Relaxed structures: Fm-3m LiBr(100) on I-42d ZnSiAs2(100)

4 cells of LiBr(100) on 1 of ZnSiAs2(100), with [001] along [010]; the film is strained by +2.8% and +0.2% in the plane and −0.7% along its normal. The learned potential PET-MAD placed the film on the substrate, for up to three pairs of terminations. DFT then relaxed up to 6 Å on each side of the interface, with the rest of the substrate held and the rest of the film rigid, and the same atoms of each slab alone.

The interface (32 As, 28 Br, 28 Li, 16 Si and 16 Zn atoms), relaxed in r2SCAN+rVV10:
120
Lattice="5.5918 0 0 0 10.9018 0 0 0 56" pbc="T T F"
As 1.087 0.588 7.509
As 4.821 9.709 7.662
Si 2.855 10.704 8.986
Si 0.398 8.126 9.14
Zn 0.359 2.205 9.167
Zn 2.111 6.354 9.3
As 4.02 1.402 10.323
As 1.393 4.137 10.335
As 4.31 6.88 10.309
As 1.541 9.562 10.58
Si 5.543 5.436 11.734
Zn 5.534 0.068 11.774
Si 2.773 2.779 11.76
Zn 2.883 8.112 11.868
As 4.194 4.088 13.107
As 1.468 1.363 13.177
As 1.327 6.814 13.177
As 4.194 9.539 13.248
Si 2.796 0 14.575
Zn 0 2.725 14.575
Zn 2.796 5.451 14.575
Si 0 8.176 14.575
As 1.398 9.539 15.903
As 4.123 1.363 15.973
As 1.398 4.088 16.044
As 4.264 6.814 15.973
Zn 0 0 17.371
Si 2.796 2.725 17.371
Si 0 5.451 17.371
Zn 2.796 8.176 17.371
As 4.194 4.088 18.699
As 1.468 1.363 18.769
As 1.327 6.814 18.769
As 4.194 9.539 18.84
Si 2.796 0 20.167
Zn 0 2.725 20.167
Zn 2.796 5.451 20.167
Si 0 8.176 20.167
As 1.398 9.539 21.494
As 4.123 1.363 21.565
As 1.398 4.088 21.636
As 4.264 6.814 21.565
Zn 0 0 22.963
Si 2.796 2.725 22.963
Si 0 5.451 22.963
Zn 2.796 8.176 22.963
As 4.154 4.11 24.27
As 1.524 1.282 24.367
As 1.34 6.854 24.366
As 4.213 9.527 24.43
Zn 5.483 2.612 25.596
Zn 2.821 5.517 25.779
Si 0.036 8.241 25.781
Si 2.881 10.848 25.82
As 1.253 4.04 26.914
As 4.101 1.399 27.223
As 4.374 6.854 27.188
As 1.397 9.605 27.219
Zn 0.651 0.875 28.325
Zn 2.458 7.71 28.323
Si 2.396 2.607 28.378
Si 5.533 5.226 28.463
As 3.563 4.253 29.76
As 1.727 6.031 29.87
Br 4.161 0.945 32.108
Br 1.392 9.235 32.141
Br 1.28 3.577 32.381
Li 4.181 3.667 32.372
Li 1.317 6.497 32.443
Br 4.251 6.563 32.357
Li 4.172 9.202 32.449
Li 1.378 0.97 32.452
Li 4.163 0.998 34.922
Li 1.376 9.168 34.927
Br 1.367 0.948 35.03
Li 1.349 3.693 34.973
Br 4.139 3.697 35.009
Li 4.177 6.448 34.966
Br 1.391 6.459 35.025
Br 4.17 9.205 35.021
Li 1.368 0.988 37.701
Br 4.164 0.988 37.701
Br 1.368 3.714 37.701
Li 4.164 3.714 37.701
Li 1.368 6.439 37.701
Br 4.164 6.439 37.701
Br 1.368 9.165 37.701
Li 4.164 9.165 37.701
Br 1.368 0.988 40.403
Li 4.164 0.988 40.403
Li 1.368 3.714 40.403
Br 4.164 3.714 40.403
Br 1.368 6.439 40.403
Li 4.164 6.439 40.403
Li 1.368 9.165 40.403
Br 4.164 9.165 40.403
Li 1.368 0.988 43.105
Br 4.164 0.988 43.105
Br 1.368 3.714 43.105
Li 4.164 3.714 43.105
Li 1.368 6.439 43.105
Br 4.164 6.439 43.105
Br 1.368 9.165 43.105
Li 4.164 9.165 43.105
Br 1.368 0.986 45.764
Li 4.18 0.995 45.846
Li 1.384 3.721 45.846
Br 4.164 3.712 45.764
Br 1.368 6.437 45.764
Li 4.18 6.446 45.846
Li 1.384 9.172 45.846
Br 4.164 9.163 45.764
Li 1.37 0.992 48.314
Li 4.166 3.717 48.314
Li 1.37 6.443 48.314
Li 4.166 9.168 48.314
Br 4.167 0.988 48.54
Br 1.371 3.713 48.54
Br 4.167 6.439 48.54
Br 1.371 9.164 48.54

The strained slab of Fm-3m LiBr(100) alone (28 Br and 28 Li atoms), relaxed in r2SCAN+rVV10:
56
Lattice="5.5918 0 0 0 10.9018 0 0 0 30.24" pbc="T T F"
Br 4.157 0.985 6.984
Br 1.361 3.711 6.984
Br 4.157 6.436 6.984
Br 1.361 9.162 6.984
Li 1.359 0.987 7.209
Li 4.155 3.712 7.209
Li 1.359 6.438 7.209
Li 4.155 9.163 7.209
Li 4.156 0.987 9.677
Li 1.36 3.712 9.677
Li 4.156 6.438 9.677
Li 1.36 9.163 9.677
Br 1.361 0.985 9.759
Br 4.157 3.711 9.759
Br 1.361 6.436 9.759
Br 4.157 9.161 9.759
Li 1.359 0.986 12.418
Br 4.155 0.986 12.418
Br 1.359 3.711 12.418
Li 4.155 3.711 12.418
Li 1.359 6.437 12.418
Br 4.155 6.437 12.418
Br 1.359 9.162 12.418
Li 4.155 9.162 12.418
Br 1.359 0.986 15.12
Li 4.155 0.986 15.12
Li 1.359 3.711 15.12
Br 4.155 3.711 15.12
Br 1.359 6.437 15.12
Li 4.155 6.437 15.12
Li 1.359 9.162 15.12
Br 4.155 9.162 15.12
Li 1.359 0.986 17.821
Br 4.155 0.986 17.821
Br 1.359 3.711 17.821
Li 4.155 3.711 17.821
Li 1.359 6.437 17.821
Br 4.155 6.437 17.821
Br 1.359 9.162 17.821
Li 4.155 9.162 17.821
Br 1.359 0.984 20.481
Br 4.155 3.709 20.481
Br 1.359 6.435 20.481
Br 4.155 9.16 20.481
Li 4.171 0.993 20.562
Li 1.375 3.718 20.562
Li 4.171 6.444 20.562
Li 1.375 9.169 20.562
Li 1.362 0.989 23.031
Li 4.157 3.715 23.031
Li 1.362 6.44 23.031
Li 4.157 9.166 23.031
Br 4.158 0.985 23.256
Br 1.362 3.711 23.256
Br 4.158 6.436 23.256
Br 1.362 9.162 23.256
